Relaxed structures: GaAs0.375Sb0.625/AlAs on In0.1875Ga0.8125As(001)

Each layer is strained to the substrate's lattice, and an alloy is one quasirandom cell.

Bulk GaAs0.375Sb0.625, strained in its (001) plane (GaAs0.375Sb0.625), relaxed in r2SCAN+rVV10:
{"group": "Pm", "cell": {"a": 8.108, "b": 8.108, "c": 12.229, "beta": 90.0}, "sites": [["As", "1a", 0.0048, 0, 0.4329], ["As", "1a", 0.4954, 0, 0.9424], ["As", "1a", 0.4965, 0, 0.4331], ["As", "1b", 0.494, 0.5, 0.4327], ["As", "2c", 0.2555, 0.2463, 0.1915], ["Ga", "1a", 0.2515, 0, 0.3118], ["Ga", "1a", 0.2628, 0, 0.818], ["Ga", "1a", 0.7358, 0, 0.8213], ["Ga", "1a", 0.7505, 0, 0.3254], ["Ga", "1b", 0.2495, 0.5, 0.808], ["Ga", "1b", 0.2613, 0.5, 0.304], ["Ga", "1b", 0.7361, 0.5, 0.3174], ["Ga", "1b", 0.7504, 0.5, 0.8119], ["Ga", "2c", 0.0013, 0.236, 0.556], ["Ga", "2c", 0.0128, 0.2499, 0.0737], ["Ga", "2c", 0.4893, 0.2378, 0.0645], ["Ga", "2c", 0.4977, 0.2499, 0.5473], ["Sb", "1a", 0.003, 0, 0.942], ["Sb", "1b", 0.0032, 0.5, 0.4339], ["Sb", "1b", 0.004, 0.5, 0.9418], ["Sb", "1b", 0.4962, 0.5, 0.9407], ["Sb", "2c", 0.2539, 0.245, 0.6833], ["Sb", "2c", 0.7454, 0.2454, 0.6834], ["Sb", "2c", 0.7467, 0.246, 0.1915]]}

A superlattice of the two layers (24 Al, 35 As, 24 Ga and 13 Sb atoms), relaxed in r2SCAN:
96
Lattice="8.1077 0 0 0 8.1077 0 0 0 35.1679" pbc="T T T"
Ga 3.97 0.024 0.788
Ga 3.97 4.03 0.788
Ga 0.097 4.056 0.821
Ga 0.097 8.105 0.82
As 2.048 0.014 2.308
Sb 6.071 0.015 2.32
As 2.048 4.04 2.308
Sb 6.071 4.038 2.32
Ga 2.088 6.081 3.71
Ga 2.035 2.027 3.773
Ga 6.082 2.027 3.944
Ga 5.987 6.081 3.883
As 0.037 2.027 5.277
As 4.021 2.027 5.275
Sb 0.025 6.081 5.332
As 4.001 6.081 5.271
Ga 4.034 0 6.687
Ga 4.034 4.054 6.687
Ga 0.012 0.125 6.807
Ga 0.012 3.929 6.807
Sb 2.062 0.043 8.371
Sb 6.041 0.04 8.369
Sb 2.061 4.011 8.371
Sb 6.041 4.014 8.369
Ga 2.022 6.081 9.906
Ga 6.087 6.081 9.949
Ga 2.13 2.027 10.032
Ga 5.965 2.027 10.068
Sb 4.027 6.081 11.537
Sb 0.022 2.027 11.56
As 4.018 2.027 11.556
Sb 0.032 6.081 11.557
Ga 3.976 0.102 13.06
Ga 3.976 3.952 13.06
Ga 0.103 0.001 13.182
Ga 0.103 4.052 13.182
As 2.08 0.034 14.62
Sb 6.051 0.038 14.636
As 2.08 4.02 14.62
Sb 6.051 4.016 14.636
Ga 2.133 6.081 15.997
Ga 2.042 2.027 16.11
Ga 5.943 6.081 16.174
Ga 6.085 2.027 16.295
As 0.052 2.027 17.62
As 4.015 2.027 17.626
Sb 0.031 6.081 17.557
As 3.992 6.081 17.621
Al 4.026 0.005 19.033
Al 4.026 4.049 19.033
Al 0.026 0.084 19.104
Al 0.026 3.97 19.104
As 2.045 0.014 20.505
As 6.062 0.014 20.452
As 2.045 4.04 20.505
As 6.062 4.04 20.452
Al 2.046 2.027 21.919
Al 6.06 2.027 21.885
Al 2.028 6.081 21.892
Al 6.08 6.081 21.859
As 4.062 2.027 23.325
As 8.099 2.027 23.289
As 4.062 6.081 23.29
As 8.1 6.081 23.285
Al 8.104 -0.001 24.7
Al 4.057 4.061 24.712
Al 8.104 4.054 24.7
Al 4.057 8.1 24.712
As 2.024 4.056 26.114
As 6.084 4.056 26.115
As 2.024 8.105 26.114
As 6.084 8.105 26.115
Al 2.027 2.027 27.525
Al 6.082 2.027 27.518
Al 2.026 6.081 27.528
Al 6.082 6.081 27.521
As 4.061 2.027 28.931
As 8.103 2.027 28.931
As 4.061 6.081 28.932
As 8.102 6.081 28.929
Al 4.066 0 30.342
Al 4.066 4.054 30.342
Al 8.099 4.057 30.337
Al 8.099 8.105 30.337
As 2.025 4.057 31.722
As 2.025 8.104 31.722
As 6.086 4.057 31.773
As 6.086 8.105 31.773
Al 2.015 2.027 33.112
Al 2.03 6.081 33.127
Al 6.093 2.027 33.183
Al 6.083 6.081 33.197
As 4.018 2.027 34.524
As 0.038 2.027 34.57
As 0.04 6.081 34.568
As 4.021 6.081 34.566
